Relaxed point defects in GaGeO3 (P-31m)

Each is one defect in a periodic cell, named by the atoms that it adds and removes. Nearby atoms may have rearranged, and its site needn't be the most stable one. Unless it was free, the lattice is the bulk crystal's, which may come from another functional.

One Ga vacancy (Ga15Ge16O48, charge +1, atomic moments summing to 3.4 μB), loosely relaxed in r2SCAN:
79
Lattice="-4.956 -8.5841 0 -9.912 0 0 0 0 -11.69" pbc="T T T"
Ga -7.312 -7.076 -11.655
Ga -9.915 -5.757 -11.675
Ga -12.531 -7.083 -11.639
O -5.87 -4.39 -10.752
O -8.224 -8.573 -10.599
O -10.777 -7.159 -10.604
O -5.721 -7.195 -10.584
O -10.684 -4.293 -10.585
O -3.353 -2.871 -10.645
O -8.291 -2.82 -10.605
O -5.771 -1.513 -10.621
O -0.875 -1.503 -10.587
O -8.216 -0.027 -10.57
O -8.308 -5.781 -10.547
O -13.209 -5.74 -10.455
Ge -12.369 -4.272 -9.984
Ge -7.482 -4.294 -9.985
Ge -9.9 -0.074 -9.965
Ge -4.962 -0.031 -10.006
Ge -12.381 -4.287 -7.552
Ge -7.413 -4.29 -7.569
Ge -9.905 -0.004 -7.551
Ge -4.949 -0.013 -7.574
O -9.062 -7.136 -6.957
O -11.54 -5.751 -6.951
O -14.018 -7.129 -6.938
O -6.581 -5.755 -6.947
O -9.103 -4.291 -6.95
O -4.152 -4.291 -6.94
O -11.536 -2.832 -6.933
O -6.577 -2.832 -6.937
O -9.057 -1.459 -6.933
O -4.103 -1.463 -6.937
O -6.632 -0.006 -6.945
O -1.678 -0.006 -6.935
Ga -12.377 -7.159 -5.852
Ga -7.428 -7.155 -5.851
Ga -9.896 -5.729 -5.866
Ga -4.953 -5.725 -5.847
Ga -9.889 -2.864 -5.846
Ga -4.949 -2.861 -5.836
Ga -7.419 -1.435 -5.837
Ga -2.471 -1.428 -5.834
O -10.744 -7.122 -4.759
O -5.791 -7.129 -4.752
O -13.22 -5.753 -4.756
O -8.27 -5.758 -4.761
O -10.692 -4.298 -4.764
O -8.222 -8.583 -4.743
O -5.741 -4.297 -4.749
O -8.263 -2.838 -4.748
O -3.308 -2.836 -4.745
O -10.74 -1.462 -4.747
O -5.785 -1.456 -4.741
O -8.216 0 -4.747
Ge -14.857 -8.582 -4.127
Ge -9.907 -8.577 -4.121
Ge -12.374 -4.297 -4.147
Ge -7.427 -4.304 -4.128
Ge -9.92 -8.558 -1.685
Ge -12.344 -4.274 -1.717
Ge -7.483 -4.242 -1.725
Ge -0.018 -0.031 -1.705
O -4.127 -4.269 -1.263
O -6.609 -2.782 -1.16
O -6.659 -8.561 -1.098
O -11.609 -8.532 -1.072
O -4.197 -7.16 -1.051
O -9.035 -7.118 -1.08
O -11.576 -5.749 -1.058
O -9.164 -4.297 -1.097
O -1.621 -2.798 -1.11
O -9.069 -1.475 -1.091
O -4.14 -1.454 -1.092
O -6.588 -5.59 -0.973
Ga -4.971 -3.015 -0.095
Ga -9.916 -2.864 -0.001
Ga -7.412 -1.419 -0.007
Ga -2.512 -1.416 -0.009

One Ga vacancy (Ga15Ge16O48, charge -1, atomic moments summing to 1.7 μB), loosely relaxed in r2SCAN:
79
Lattice="-4.956 -8.5841 0 -9.912 0 0 0 0 -11.69" pbc="T T T"
Ga -12.522 -7.08 -11.687
O -8.217 -8.561 -10.607
O -10.777 -7.135 -10.603
O -8.273 -5.749 -10.596
O -10.67 -4.295 -10.587
O -8.292 -2.809 -10.586
O -3.314 -2.838 -10.594
O -10.768 -1.492 -10.591
O -5.776 -1.482 -10.604
O -8.232 -0.008 -10.591
O -5.804 -7.174 -10.507
O -13.195 -5.722 -10.537
O -5.786 -4.289 -10.54
Ge -12.362 -4.286 -9.985
Ge -7.447 -4.279 -9.99
Ge -9.92 -0.029 -9.981
Ge -4.951 -0.004 -10.012
Ge -12.387 -4.29 -7.576
Ge -7.435 -4.294 -7.577
Ge -9.909 -0.006 -7.577
Ge -4.953 -0.002 -7.597
O -14.026 -7.132 -6.933
O -9.07 -7.13 -6.944
O -6.593 -5.751 -6.937
O -11.547 -5.749 -6.94
O -9.12 -4.294 -6.939
O -4.156 -4.291 -6.935
O -6.592 -2.836 -6.941
O -1.636 -2.832 -6.934
O -9.066 -1.461 -6.933
O -4.113 -1.459 -6.944
O -6.635 0 -6.944
O -1.679 -0.001 -6.933
Ga -12.384 -7.157 -5.848
Ga -7.437 -7.156 -5.845
Ga -9.909 -5.731 -5.848
Ga -4.955 -5.723 -5.846
Ga -9.91 -2.862 -5.846
Ga -4.955 -2.858 -5.846
Ga -7.426 -1.428 -5.848
Ga -2.483 -1.427 -5.843
O -5.797 -7.129 -4.754
O -13.227 -5.749 -4.757
O -8.274 -5.747 -4.758
O -10.703 -4.295 -4.756
O -5.754 -4.292 -4.759
O -8.276 -2.829 -4.76
O -3.318 -2.836 -4.752
O -5.795 -1.457 -4.75
O -0.842 -1.46 -4.752
O -8.228 -0.001 -4.753
O -10.753 -7.127 -4.749
O -3.274 0 -4.747
Ge -12.386 -4.294 -4.116
Ge -7.436 -4.287 -4.115
Ge -9.911 -0.001 -4.116
Ge -4.956 0 -4.097
Ge -12.369 -4.278 -1.706
Ge -7.458 -4.293 -1.711
Ge -9.906 -0.027 -1.701
Ge -4.957 -0.002 -1.682
O -6.635 -5.745 -1.203
O -4.117 -4.279 -1.158
O -11.606 -8.56 -1.087
O -14.047 -7.167 -1.136
O -9.046 -7.136 -1.087
O -11.546 -5.75 -1.099
O -9.151 -4.294 -1.103
O -11.529 -2.809 -1.104
O -6.597 -2.843 -1.097
O -9.052 -1.491 -1.104
O -4.133 -1.481 -1.088
O -1.681 -0.008 -1.1
Ga -7.282 -7.068 -0.007
Ga -9.908 -5.76 -0.002
Ga -4.956 -3.022 -0.001
Ga -9.909 -2.866 -0.001
Ga -7.405 -1.42 0
Ga -2.506 -1.416 -0.002

One Ga vacancy (Ga15Ge16O48, charge -3), loosely relaxed in r2SCAN:
79
Lattice="-4.956 -8.5841 0 -9.912 0 0 0 0 -11.69" pbc="T T T"
O -8.224 -8.569 -10.607
O -10.773 -7.132 -10.604
O -8.264 -5.725 -10.618
O -10.669 -4.292 -10.58
O -3.301 -2.86 -10.616
O -8.296 -2.806 -10.579
O -10.77 -1.495 -10.58
O -5.782 -1.474 -10.606
O -8.259 -0.007 -10.618
O -5.872 -7.162 -10.42
O -13.165 -5.8 -10.418
O -5.741 -4.215 -10.415
Ge -4.992 -8.583 -9.993
Ge -12.375 -4.327 -9.99
Ge -7.412 -4.267 -9.989
Ge -4.956 -0.002 -10.036
Ge -7.442 -4.296 -7.602
Ge -2.474 -4.284 -7.601
Ge -9.904 -0.009 -7.6
Ge -4.954 -0.002 -7.612
O -14.028 -7.135 -6.931
O -9.07 -7.133 -6.943
O -11.547 -5.748 -6.937
O -6.596 -5.746 -6.932
O -9.121 -4.295 -6.931
O -4.153 -4.291 -6.931
O -6.594 -2.838 -6.936
O -1.634 -2.83 -6.931
O -9.064 -1.464 -6.931
O -4.116 -1.457 -6.942
O -6.633 0 -6.943
O -1.679 -0.002 -6.936
Ga -12.392 -7.153 -5.847
Ga -7.429 -7.153 -5.847
Ga -9.91 -5.726 -5.847
Ga -4.955 -5.724 -5.847
Ga -9.911 -2.863 -5.846
Ga -4.955 -2.866 -5.846
Ga -7.43 -1.431 -5.847
Ga -2.479 -1.431 -5.846
O -10.752 -7.131 -4.75
O -5.794 -7.134 -4.762
O -13.225 -5.746 -4.763
O -8.273 -5.748 -4.757
O -10.7 -4.296 -4.762
O -5.757 -4.292 -4.762
O -8.275 -2.829 -4.761
O -3.317 -2.837 -4.756
O -5.792 -1.455 -4.751
O -0.845 -1.463 -4.762
O -8.23 -0.002 -4.758
O -3.276 0 -4.751
Ge -12.38 -4.296 -4.093
Ge -7.436 -4.284 -4.092
Ge -4.955 -0.001 -4.081
Ge -0.005 -0.008 -4.091
Ge -14.831 -8.583 -1.703
Ge -7.446 -4.33 -1.701
Ge -2.497 -4.268 -1.701
Ge -4.955 -0.003 -1.656
O -13.95 -7.163 -1.276
O -6.656 -5.803 -1.273
O -4.167 -4.215 -1.273
O -11.599 -8.569 -1.086
O -9.052 -7.134 -1.085
O -11.557 -5.727 -1.074
O -9.152 -4.293 -1.112
O -6.61 -2.863 -1.072
O -11.526 -2.807 -1.112
O -9.052 -1.496 -1.113
O -4.126 -1.476 -1.089
O -1.651 -0.009 -1.075
Ga -12.583 -7.045 0
Ga -7.242 -7.048 -0.002
Ga -9.911 -5.755 0
Ga -4.955 -3.09 0
Ga -9.911 -2.865 -0.001
Ga -7.408 -1.419 -0.001
Ga -2.503 -1.42 -0.002

One Ga vacancy (Ga15Ge16O48, charge -2, atomic moments summing to 0.9 μB), loosely relaxed in r2SCAN:
79
Lattice="-4.956 -8.5841 0 -9.912 0 0 0 0 -11.69" pbc="T T T"
Ga -12.56 -7.051 -11.679
O -8.217 -8.567 -10.604
O -10.768 -7.139 -10.605
O -8.267 -5.736 -10.61
O -10.67 -4.293 -10.583
O -3.308 -2.859 -10.613
O -8.294 -2.806 -10.583
O -10.768 -1.489 -10.586
O -5.777 -1.485 -10.608
O -8.249 -0.008 -10.609
O -5.762 -4.261 -10.48
O -5.848 -7.161 -10.441
O -13.171 -5.788 -10.43
Ge -12.372 -4.319 -9.983
Ge -7.433 -4.273 -9.99
Ge -4.952 -0.008 -10.024
Ge -0.02 -0.012 -9.984
Ge -7.436 -4.294 -7.584
Ge -2.473 -4.284 -7.591
Ge -9.906 -0.008 -7.585
Ge -4.953 -0.004 -7.605
O -14.027 -7.134 -6.933
O -9.07 -7.132 -6.945
O -11.546 -5.748 -6.939
O -6.593 -5.749 -6.936
O -9.118 -4.294 -6.937
O -4.154 -4.291 -6.932
O -6.59 -2.836 -6.938
O -1.634 -2.828 -6.929
O -9.063 -1.463 -6.932
O -4.114 -1.457 -6.942
O -6.634 0 -6.944
O -1.68 -0.002 -6.935
Ga -9.911 -5.728 -5.851
Ga -12.387 -7.152 -5.849
Ga -7.433 -7.156 -5.847
Ga -4.952 -5.723 -5.847
Ga -9.911 -2.863 -5.846
Ga -4.951 -2.863 -5.844
Ga -7.427 -1.429 -5.847
Ga -2.48 -1.431 -5.843
O -10.751 -7.13 -4.751
O -5.796 -7.131 -4.758
O -13.225 -5.747 -4.761
O -8.274 -5.749 -4.759
O -10.698 -4.296 -4.762
O -5.756 -4.293 -4.761
O -8.275 -2.828 -4.761
O -3.315 -2.837 -4.753
O -10.754 -1.46 -4.757
O -8.227 -0.001 -4.755
O -5.793 -1.456 -4.749
O -3.276 0 -4.749
Ge -12.379 -4.295 -4.102
Ge -7.437 -4.287 -4.109
Ge -9.912 -0.004 -4.108
Ge -4.955 0 -4.088
Ge -9.914 -8.582 -1.667
Ge -7.452 -4.308 -1.709
Ge -2.487 -4.27 -1.708
Ge -9.891 -0.013 -1.703
O -6.646 -5.782 -1.252
O -4.158 -4.232 -1.252
O -14 -7.158 -1.215
O -11.605 -8.559 -1.083
O -9.047 -7.13 -1.086
O -11.56 -5.734 -1.079
O -9.149 -4.294 -1.107
O -6.606 -2.854 -1.082
O -11.529 -2.807 -1.109
O -9.052 -1.493 -1.11
O -4.13 -1.47 -1.087
O -1.663 -0.005 -1.082
Ga -7.264 -7.059 -0.002
Ga -9.915 -5.755 0
Ga -4.949 -3.062 -0.012
Ga -9.914 -2.865 -0.002
Ga -7.406 -1.418 -0.001
Ga -2.505 -1.423 -0.002

One Ge vacancy (Ga16Ge15O48, charge +2), loosely relaxed in r2SCAN:
79
Lattice="-4.956 -8.5841 0 -9.912 0 0 0 0 -11.69" pbc="T T T"
Ga -12.402 -7.164 -11.657
Ga -7.406 -7.162 -11.655
Ga -4.958 -5.75 -11.657
Ga -2.46 -1.422 -11.657
Ga -9.917 -2.832 -11.634
Ga -7.453 -1.409 -11.636
O -13.079 -8.569 -10.584
O -10.735 -7.116 -10.593
O -5.824 -7.075 -10.603
O -13.218 -5.731 -10.603
O -8.277 -5.745 -10.595
O -10.716 -4.309 -10.6
O -5.748 -4.288 -10.592
O -8.263 -2.849 -10.588
O -3.334 -2.845 -10.595
O -5.776 -1.456 -10.599
O -0.911 -1.55 -10.573
O -3.293 0.001 -10.6
Ge -9.908 -8.58 -9.975
Ge -7.431 -4.292 -9.974
Ge -2.482 -4.293 -9.974
Ge -12.392 -4.298 -7.568
Ge -7.435 -4.289 -7.567
Ge -4.95 -0.002 -7.568
Ge -9.912 -0.001 -7.328
O -4.095 -7.094 -7.08
O -9.05 -1.491 -7.083
O -1.721 0 -7.081
O -9.076 -7.126 -6.928
O -11.544 -5.747 -6.929
O -6.597 -5.743 -6.929
O -9.116 -4.297 -6.927
O -4.159 -4.288 -6.928
O -6.589 -2.838 -6.926
O -1.643 -2.845 -6.928
O -4.118 -1.461 -6.93
O -6.627 0.001 -6.93
Ga -12.369 -7.152 -5.86
Ga -7.446 -7.136 -5.859
Ga -4.965 -5.704 -5.859
Ga -9.919 -2.881 -5.861
Ga -7.413 -1.434 -5.859
Ga -2.489 -1.448 -5.861
Ga -9.911 -5.723 -5.827
Ga -4.957 -2.863 -5.827
O -5.772 -7.171 -4.852
O -10.726 -1.414 -4.855
O -8.279 -0.002 -4.854
O -13.242 -5.771 -4.768
O -8.286 -2.816 -4.772
O -3.25 -0.002 -4.77
O -10.749 -7.131 -4.733
O -8.273 -5.743 -4.736
O -10.713 -4.295 -4.734
O -5.757 -4.291 -4.735
O -3.318 -2.84 -4.733
O -5.791 -1.453 -4.735
Ge -7.445 -4.274 -4.128
Ge -2.489 -4.311 -4.134
Ge -4.935 0 -4.132
Ge 0 -0.001 -4.075
Ge -12.396 -4.307 -1.687
Ge -7.444 -4.272 -1.688
Ge -4.936 0 -1.689
Ge -4.959 -8.572 -1.635
O -11.576 -8.579 -1.116
O -14.01 -7.106 -1.111
O -9.055 -7.119 -1.092
O -11.547 -5.764 -1.096
O -6.6 -5.732 -1.117
O -9.129 -4.271 -1.082
O -4.172 -4.3 -1.095
O -6.602 -2.812 -1.082
O -1.646 -2.846 -1.117
O -4.099 -1.464 -1.094
O -9.074 -1.45 -1.067
O -1.703 -0.001 -1.107
Ga -9.904 -5.719 -0.013
Ga -4.961 -2.864 -0.014

One Ge vacancy (Ga16Ge15O48, charge -2, atomic moments summing to 1.5 μB), loosely relaxed in r2SCAN:
79
Lattice="-4.956 -8.5841 0 -9.912 0 0 0 0 -11.69" pbc="T T T"
O -5.771 -7.169 -10.685
O -10.728 -1.416 -10.686
O -8.276 0 -10.686
O -10.764 -7.108 -10.583
O -8.284 -5.766 -10.583
O -13.203 -5.703 -10.59
O -10.686 -4.291 -10.584
O -5.73 -4.292 -10.582
O -8.248 -2.879 -10.592
O -3.328 -2.815 -10.583
O -5.807 -1.473 -10.585
O -3.325 0 -10.589
Ge -7.419 -4.315 -9.978
Ge -2.462 -4.266 -9.977
Ge -4.984 0.001 -9.977
Ge 0 0 -7.678
Ge -7.434 -4.292 -7.575
Ge -2.478 -4.292 -7.576
Ge -4.956 0 -7.576
O -4.114 -7.125 -6.956
O -9.069 -1.459 -6.956
O -1.685 0 -6.957
O -9.07 -7.126 -6.94
O -11.548 -5.752 -6.941
O -6.594 -5.747 -6.93
O -9.119 -4.291 -6.94
O -4.162 -4.292 -6.94
O -6.592 -2.833 -6.94
O -1.639 -2.838 -6.929
O -4.113 -1.459 -6.941
O -6.635 0 -6.929
Ga -12.409 -7.164 -5.846
Ga -7.415 -7.164 -5.847
Ga -9.912 -5.723 -5.848
Ga -4.956 -5.745 -5.847
Ga -4.956 -2.861 -5.848
Ga -9.912 -2.839 -5.846
Ga -7.453 -1.42 -5.846
Ga -2.459 -1.42 -5.846
O -10.755 -7.125 -4.754
O -8.276 -5.751 -4.755
O -3.318 -5.746 -4.765
O -10.706 -4.292 -4.754
O -5.749 -4.292 -4.755
O -8.274 -2.838 -4.764
O -3.321 -2.833 -4.754
O -5.798 -1.458 -4.754
O -3.277 0 -4.765
O -5.799 -7.125 -4.737
O -0.842 -1.459 -4.737
O -8.227 0 -4.737
Ge -7.434 -4.292 -4.12
Ge -2.478 -4.292 -4.116
Ge -4.956 0 -4.116
Ge -0.001 0 -4.015
Ge -12.403 -4.316 -1.719
Ge -7.446 -4.269 -1.717
Ge -4.925 0.001 -1.719
O -11.54 -8.582 -1.105
O -9.06 -7.11 -1.111
O -11.537 -5.767 -1.112
O -6.617 -5.704 -1.102
O -9.135 -4.291 -1.112
O -4.178 -4.292 -1.111
O -1.663 -2.88 -1.105
O -6.582 -2.818 -1.112
O -4.102 -1.474 -1.112
O -6.591 -8.583 -1.009
O -4.137 -7.167 -1.009
O -9.094 -1.415 -1.011
Ga -12.406 -7.162 -0.003
Ga -7.416 -7.163 -0.001
Ga -9.91 -5.722 -0.003
Ga -4.954 -5.742 -0.001
Ga -4.955 -2.861 -0.003
Ga -9.911 -2.841 -0.004
Ga -7.45 -1.42 -0.005
Ga -2.46 -1.42 -0.003
Ge 0.001 0 -0.003

One Ge vacancy (Ga16Ge15O48, charge -4), loosely relaxed in r2SCAN:
79
Lattice="-4.956 -8.5841 0 -9.912 0 0 0 0 -11.69" pbc="T T T"
Ga -7.42 -7.161 -11.688
Ga -4.955 -5.737 -11.688
O -5.78 -7.155 -10.702
O -10.736 -1.431 -10.708
O -8.259 -0.001 -10.711
O -10.759 -7.108 -10.581
O -8.288 -5.763 -10.581
O -13.199 -5.696 -10.596
O -10.688 -4.295 -10.583
O -5.732 -4.287 -10.581
O -8.245 -2.886 -10.601
O -3.331 -2.82 -10.581
O -5.803 -1.475 -10.585
O -3.335 -0.001 -10.595
Ge -12.375 -4.268 -9.957
Ge -7.421 -4.313 -9.958
Ge -4.984 -0.001 -9.957
Ge -4.956 -8.582 -7.913
Ge -7.445 -4.271 -7.552
Ge -2.489 -4.313 -7.554
Ge -4.932 -0.001 -7.554
O -6.608 -5.722 -6.954
O -1.653 -2.863 -6.953
O -6.606 0.001 -6.953
O -9.065 -7.114 -6.942
O -4.097 -7.096 -6.942
O -11.539 -5.762 -6.943
O -9.131 -4.293 -6.943
O -4.174 -4.29 -6.942
O -6.584 -2.822 -6.942
O -9.054 -1.486 -6.942
O -4.108 -1.472 -6.944
O -1.717 0 -6.942
Ga -12.454 -7.19 -5.846
Ga -7.369 -7.191 -5.846
Ga -4.956 -5.797 -5.846
Ga -9.911 -5.722 -5.848
Ga -4.956 -2.861 -5.847
Ga -9.912 -2.786 -5.847
Ga -7.499 -1.393 -5.847
Ga -2.413 -1.393 -5.847
O -10.759 -7.112 -4.751
O -5.814 -7.097 -4.751
O -8.284 -5.761 -4.752
O -10.694 -4.294 -4.752
O -5.736 -4.29 -4.752
O -3.329 -2.822 -4.751
O -5.802 -1.469 -4.752
O -0.859 -1.488 -4.751
O -8.194 0.001 -4.751
O -3.303 -5.721 -4.74
O -8.26 -2.861 -4.739
O -3.305 0 -4.74
Ge -9.935 -8.583 -4.139
Ge -7.422 -4.312 -4.141
Ge -2.466 -4.271 -4.138
Ge -9.911 -0.001 -3.781
Ge -9.883 -8.583 -1.74
Ge -7.446 -4.271 -1.737
Ge -2.491 -4.315 -1.74
O -11.531 -8.582 -1.101
O -9.063 -7.109 -1.111
O -11.535 -5.764 -1.114
O -6.622 -5.698 -1.094
O -9.134 -4.296 -1.114
O -4.178 -4.289 -1.111
O -1.668 -2.888 -1.099
O -6.579 -2.821 -1.115
O -4.107 -1.475 -1.114
O -6.608 -8.583 -0.986
O -4.13 -7.152 -0.985
O -9.086 -1.429 -0.993
Ga -12.401 -7.16 -0.003
Ga -9.911 -5.722 -0.003
Ga -4.955 -2.861 -0.004
Ga -9.911 -2.845 -0.006
Ga -7.446 -1.423 -0.009
Ga -2.464 -1.424 -0.002
Ge 0 -0.001 -0.002

One Ge vacancy (Ga16Ge15O48, charge -1, atomic moments summing to 0.7 μB), loosely relaxed in r2SCAN:
79
Lattice="-4.956 -8.5841 0 -9.912 0 0 0 0 -11.69" pbc="T T T"
O -13.241 -8.583 -10.678
O -5.768 -7.175 -10.681
O -0.813 -1.408 -10.678
O -10.764 -7.11 -10.583
O -8.282 -5.766 -10.583
O -13.207 -5.709 -10.588
O -10.688 -4.29 -10.584
O -5.731 -4.293 -10.583
O -8.251 -2.874 -10.59
O -3.327 -2.816 -10.583
O -5.807 -1.472 -10.585
O -3.318 0 -10.588
Ge -7.42 -4.313 -9.984
Ge -2.464 -4.269 -9.985
Ge -4.982 0.001 -9.985
Ge -7.429 -4.3 -7.584
Ge -2.473 -4.284 -7.584
Ge -9.911 -0.002 -7.623
Ge -4.965 -0.001 -7.584
O -4.122 -7.139 -6.966
O -9.076 -1.447 -6.964
O -1.669 0 -6.966
O -9.075 -7.129 -6.942
O -6.588 -5.758 -6.924
O -11.548 -5.747 -6.942
O -9.114 -4.293 -6.941
O -4.157 -4.29 -6.942
O -6.593 -2.838 -6.941
O -1.632 -2.827 -6.92
O -4.117 -1.456 -6.942
O -6.648 -0.001 -6.921
Ga -12.384 -7.15 -5.848
Ga -7.44 -7.149 -5.85
Ga -9.912 -5.723 -5.848
Ga -4.956 -5.715 -5.85
Ga -9.911 -2.869 -5.846
Ga -4.956 -2.861 -5.848
Ga -7.428 -1.435 -5.846
Ga -2.484 -1.434 -5.848
O -10.751 -7.128 -4.754
O -3.324 -5.757 -4.774
O -8.275 -5.746 -4.754
O -10.711 -4.294 -4.753
O -5.754 -4.291 -4.754
O -8.28 -2.827 -4.77
O -3.319 -2.838 -4.753
O -5.793 -1.455 -4.753
O -3.264 0.001 -4.774
O -5.792 -7.137 -4.728
O -0.835 -1.446 -4.726
O -8.242 0 -4.726
Ge -4.957 -8.583 -4.075
Ge -7.438 -4.284 -4.11
Ge -2.483 -4.3 -4.11
Ge -4.946 0.001 -4.11
Ge -12.402 -4.314 -1.709
Ge -7.446 -4.269 -1.71
Ge -4.928 0.001 -1.71
O -11.547 -8.583 -1.106
O -9.059 -7.111 -1.11
O -11.539 -5.767 -1.11
O -6.615 -5.708 -1.104
O -9.134 -4.29 -1.111
O -4.178 -4.293 -1.11
O -1.659 -2.874 -1.106
O -6.583 -2.817 -1.111
O -4.102 -1.473 -1.111
O -4.141 -7.174 -1.017
O -9.098 -1.408 -1.014
O -1.626 0 -1.017
Ga -12.403 -7.16 -0.003
Ga -7.419 -7.161 -0.002
Ga -9.911 -5.722 -0.002
Ga -4.955 -5.738 -0.002
Ga -4.955 -2.861 -0.002
Ga -9.91 -2.845 -0.003
Ga -7.447 -1.423 -0.003
Ga -2.464 -1.422 -0.003
Ge 0.001 0.001 -0.002

One Ge vacancy (Ga16Ge15O48, charge -3, atomic moments summing to 0.8 μB), loosely relaxed in r2SCAN:
79
Lattice="-4.956 -8.5841 0 -9.912 0 0 0 0 -11.69" pbc="T T T"
O -5.775 -7.163 -10.694
O -10.731 -1.423 -10.698
O -8.269 -0.001 -10.699
O -10.762 -7.107 -10.581
O -8.286 -5.765 -10.581
O -13.201 -5.7 -10.594
O -10.686 -4.293 -10.583
O -5.731 -4.29 -10.581
O -8.247 -2.882 -10.598
O -3.33 -2.816 -10.581
O -5.805 -1.475 -10.584
O -3.33 -0.001 -10.594
Ge -12.374 -4.267 -9.97
Ge -7.42 -4.314 -9.969
Ge -4.984 0 -9.97
Ge 0 0.001 -7.801
Ge -7.44 -4.281 -7.562
Ge -2.484 -4.303 -7.561
Ge -4.943 -0.001 -7.561
O -9.065 -7.12 -6.941
O -4.111 -7.12 -6.947
O -11.545 -5.76 -6.942
O -6.602 -5.732 -6.941
O -9.127 -4.29 -6.941
O -4.17 -4.293 -6.941
O -1.647 -2.853 -6.938
O -6.589 -2.825 -6.941
O -9.067 -1.463 -6.945
O -4.107 -1.466 -6.942
O -6.618 0 -6.938
O -1.691 0 -6.947
Ga -12.435 -7.179 -5.846
Ga -7.39 -7.179 -5.847
Ga -4.956 -5.774 -5.847
Ga -9.912 -5.722 -5.848
Ga -4.956 -2.861 -5.847
Ga -9.912 -2.81 -5.846
Ga -7.479 -1.405 -5.846
Ga -2.433 -1.404 -5.846
O -10.761 -7.118 -4.752
O -8.279 -5.759 -4.753
O -3.309 -5.731 -4.754
O -10.698 -4.291 -4.753
O -5.741 -4.294 -4.753
O -8.265 -2.852 -4.752
O -3.324 -2.824 -4.752
O -5.803 -1.464 -4.753
O -3.295 0 -4.754
O -5.801 -7.12 -4.745
O -0.846 -1.465 -4.743
O -8.221 0 -4.743
Ge -9.925 -8.583 -4.13
Ge -7.427 -4.303 -4.132
Ge -2.472 -4.28 -4.131
Ge 0 0 -3.899
Ge -9.883 -8.583 -1.727
Ge -12.403 -4.316 -1.727
Ge -7.445 -4.27 -1.725
O -11.536 -8.583 -1.101
O -9.061 -7.109 -1.112
O -11.535 -5.766 -1.114
O -6.619 -5.701 -1.097
O -9.135 -4.294 -1.114
O -4.179 -4.29 -1.112
O -1.665 -2.884 -1.101
O -6.58 -2.819 -1.114
O -4.104 -1.475 -1.114
O -6.598 -8.583 -0.998
O -4.135 -7.16 -0.998
O -9.09 -1.421 -1.003
Ga -12.404 -7.161 -0.004
Ga -7.418 -7.162 0
Ga -9.911 -5.722 -0.003
Ga -4.954 -5.739 0
Ga -4.955 -2.861 -0.003
Ga -9.911 -2.844 -0.006
Ga -7.448 -1.422 -0.007
Ga -2.462 -1.421 -0.003
Ge 0.001 0 -0.003

One O vacancy (Ga16Ge16O47, charge +2), loosely relaxed in r2SCAN:
79
Lattice="-4.956 -8.5841 0 -9.912 0 0 0 0 -11.69" pbc="T T T"
Ga -4.865 -2.902 -11.688
Ga -4.877 -5.735 -11.64
Ga -9.834 -2.854 -11.649
O -10.699 -7.159 -10.62
O -5.859 -7.088 -10.602
O -13.117 -5.809 -10.605
O -8.211 -5.74 -10.628
O -10.646 -4.29 -10.603
O -5.69 -4.294 -10.6
O -8.165 -2.774 -10.608
O -3.254 -2.843 -10.626
O -0.891 -1.489 -10.612
O -5.743 -1.423 -10.623
O -3.039 -0.005 -10.414
Ge -12.331 -4.3 -9.961
Ge -7.377 -4.284 -9.963
Ge -4.884 -0.001 -9.921
Ge -1.107 -0.001 -9.695
Ge -7.467 -4.302 -7.559
Ge -2.51 -4.281 -7.559
Ge -4.98 0 -7.52
Ge -0.12 -0.001 -7.47
O -4.173 -7.132 -6.994
O -11.587 -5.753 -6.957
O -9.156 -4.288 -6.956
O -4.199 -4.293 -6.957
O -6.632 -2.831 -6.956
O -9.128 -1.454 -6.993
O -6.684 0 -6.976
O -9.104 -7.123 -6.921
O -6.644 -5.772 -6.933
O -1.689 -2.811 -6.929
O -4.146 -1.462 -6.921
O -6.753 -8.583 -6.848
Ga -12.43 -7.152 -5.878
Ga -9.956 -5.715 -5.855
Ga -5.002 -5.719 -5.861
Ga -9.957 -2.863 -5.857
Ga -5 -2.867 -5.855
Ga -7.474 -1.432 -5.876
Ga -7.492 -7.14 -5.768
Ga -2.535 -1.441 -5.766
O -10.81 -7.122 -4.755
O -3.368 -5.766 -4.773
O -10.746 -4.291 -4.773
O -5.789 -4.292 -4.775
O -8.323 -2.815 -4.768
O -5.852 -1.458 -4.756
O -8.266 0.001 -4.791
O -8.28 -8.583 -4.688
O -5.818 -7.125 -4.729
O -8.335 -5.736 -4.73
O -3.38 -2.845 -4.728
O -0.861 -1.455 -4.729
Ge -7.472 -4.272 -4.161
Ge -2.517 -4.312 -4.162
Ge -9.983 -8.582 -4.139
Ge -4.967 -8.581 -4.116
Ge -12.316 -4.274 -1.786
Ge -7.357 -4.313 -1.787
Ge -9.852 -0.002 -1.693
Ge -4.924 -0.002 -1.748
O -11.401 -5.714 -1.189
O -6.47 -5.745 -1.158
O -6.444 -2.875 -1.188
O -11.429 -2.842 -1.161
O -9.036 -7.159 -1.057
O -9.004 -4.26 -1.069
O -4.048 -4.329 -1.064
O -4.079 -1.431 -1.06
O -6.627 -0.001 -1.074
O -1.646 -0.001 -1.12
O -13.951 -7.205 -0.926
O -8.992 -1.392 -0.942
Ga -7.274 -1.558 -0.153
Ga -7.373 -7.087 -0.134
Ga -12.23 -7.028 -0.149
Ga -2.417 -1.499 -0.135
Ga -9.822 -5.684 0.001
